Computed properties of Rb2Au2SeS3 (Amm2)

Rb2Au2SeS3 was derived from RbAuS2 (P4/mbm; itself a constructed crystal) by replacing 25% of the S by Se in an ordered pattern.

How was it computed?
The geometry is from r2SCAN (our DFT code, 500 eV cutoff) under symmetry constraints. Single-point runs followed with the hybrid HSE06 (our DFT code) and mTASK (VASP). Values from PBEsol (our DFT code) follow a separate relaxation.

Computing times, on virtual CPUs of a shared AMD EPYC server
Method | k-points | One run
r2SCAN (our DFT code) | 4×4×8 | 68 s on 1 CPU
PBEsol (our DFT code) | 4×4×8 | 46 s on 1 CPU
r2SCAN+rVV10 (VASP) | 4×4×8 | not given
mTASK (VASP) | 4×4×8 | not given
HSE06 (our DFT code) | 2×2×4 | 50 s on 1 CPU
One run is the wall time to compute the 8-atom cell from scratch, at fixed geometry with those k-points, plus any analysis of its bands, orbitals and charges, which differs between methods.

The formation energy's elemental references include the S8 molecule. mTASK is a more strongly nonlocal form of the meta-GGA TASK, made for the gaps of low-dimensional materials.

Where are the atoms?
The crystal is orthorhombic (Amm2). Its primitive cell in fractional coordinates:
a, b, c = 7.85, 7.85, 3.586 Å; α, β, γ = 90°, 90°, 91.03°
Se 0.1521 0.6521 0.5
S 0.8558 0.3558 0.5
S 0.3582 0.1368 0.5
S 0.6368 0.8582 0.5
Rb 0.9916 0.0108 0
Rb 0.5108 0.4916 0
Au 0.998 0.498 0
Au 0.4967 0.9967 0

What does the calculation predict?
Property | Method and value
Band gap (eV) | r2SCAN gives 1.29, HSE06 gives 2.02, PBEsol gives 1.04, mTASK gives 1.82
Formation energy (eV/atom) | r2SCAN gives −0.721, PBEsol gives −0.599
Volume per atom (Å³) | r2SCAN gives 27.62, PBEsol gives 26.76
Mean static permittivity | r2SCAN gives 8.5, PBEsol gives 9.5
Bulk modulus (GPa) | PBEsol gives 25
Harmonic-mean electron mass (m_e) | r2SCAN gives 0.657, PBEsol gives 0.658, mTASK gives 0.788

In r2SCAN the gap is indirect; the valence edge is mainly Se p and S p; the conduction edge is mainly S p and Au d.

What is known of its stability?
At 0 K, r2SCAN finds no imaginary vibration at the zone centre. Its r2SCAN energy of mixing from RbAuS2 and RbAuSe2 in the P4/mbm structure is +4 meV/atom.